Relaxed structures from a DFT study of the aqueous cleavage of the Si-H bond of Si(OSiH3)3-H (a cluster model of silicon's native oxide) by HF with H3O⁺; 3 further explicit waters, its parts already together

They can include metastable forms and fragments. Learned potentials proposed many of the starting structures.

The reactants' complex (1 F, 20 H, 7 O and 4 Si atoms, charge +1, singlet), relaxed in B3LYP-D4 in a continuum of water:
32
pbc="F F F"
Si -2.072 1.367 -1.409
O -0.932 0.153 -1.522
Si 0.655 0.003 -1.908
O 1.277 -1.164 -0.941
Si 1.867 -2.723 -1.016
O 1.401 1.405 -1.619
Si 2.348 2.426 -0.733
H 0.8 -0.377 -3.316
F -2.565 0.911 2.486
O -0.439 1.97 2.219
O 0.917 -0.358 1.753
O -2.058 -2.17 -0.287
O -1.442 -1.402 2.039
H -1.531 2.476 -0.593
H -3.262 0.773 -0.767
H -2.4 1.853 -2.769
H 2.78 -2.891 0.134
H 2.586 -2.908 -2.297
H 0.733 -3.67 -0.922
H 3.1 3.286 -1.674
H 1.478 3.257 0.132
H 3.283 1.636 0.101
H -1.995 -0.591 2.224
H -0.415 2.59 1.472
H -1.661 1.424 2.357
H 0.166 1.224 1.98
H 1.643 -0.6 2.35
H 1.203 -0.61 0.851
H -1.616 -2.996 -0.541
H -1.666 -1.475 -0.856
H -0.482 -1.066 1.978
H -1.702 -1.755 1.092

The products' complex (1 F, 20 H, 7 O and 4 Si atoms, charge +1, singlet), relaxed in B3LYP-D4 in a continuum of water:
32
pbc="F F F"
Si 0.317 1.456 2.947
O 0.639 0.599 1.551
Si 0.657 -0.877 0.9
O 1.234 -0.846 -0.585
Si 2.261 -0.911 -1.876
O -0.833 -1.511 0.941
Si -1.7 -2.881 0.541
H 3.49 1.09 0.728
F 1.602 -1.81 1.802
O 0.845 2.57 -0.615
O -1.47 1.667 -1.278
O -1.147 -0.351 -2.848
O -2.527 0.889 0.938
H -0.711 0.738 3.732
H -0.161 2.792 2.537
H 1.572 1.568 3.722
H 2.369 0.446 -2.456
H 3.588 -1.38 -1.418
H 1.703 -1.856 -2.868
H -1.679 -3.036 -0.933
H -3.078 -2.663 1.025
H -1.082 -4.056 1.194
H -2.165 -0.001 1.103
H 1.116 1.949 0.086
H 1.508 2.471 -1.317
H -1.917 1.364 -0.408
H -0.54 2.032 -1.047
H -1.354 0.85 -1.881
H -1.816 -0.378 -3.55
H -1.206 -1.216 -2.41
H -3.491 0.775 0.905
H 3.977 0.515 0.836

An intermediate (1 F, 20 H, 7 O and 4 Si atoms, charge +1, singlet), relaxed in B3LYP-D4 in a continuum of water:
32
pbc="F F F"
Si -2.253 1.377 -0.975
O -0.895 0.73 -0.231
Si 0.717 1.28 -0.37
O 1.361 2.118 0.914
Si 1.352 3.672 1.458
O 1.295 -0.26 0.34
Si 2.107 -0.481 1.765
H 1.455 1.004 -1.618
F 0.113 2.755 -1.086
O 0.762 -2.251 -1.095
O -1.35 -1.067 1.509
O -0.363 -1.328 -3.218
O -1.138 -3.376 0.398
H -3.327 0.393 -0.697
H -2.63 2.681 -0.39
H -2.051 1.487 -2.435
H 2.086 3.681 2.746
H 2.035 4.581 0.505
H -0.033 4.151 1.687
H 1.339 -0.002 2.938
H 3.44 0.168 1.749
H 2.3 -1.948 1.897
H 0.06 -2.76 -0.598
H 0.333 -1.899 -1.956
H 1.008 -1.423 -0.494
H -1.321 -2.001 1.09
H -0.856 -4.09 0.995
H -2.245 -0.914 1.865
H -0.131 -1.814 -4.027
H -0.087 -0.412 -3.388
H -1.149 -0.35 0.781
H -1.933 -3.704 -0.058
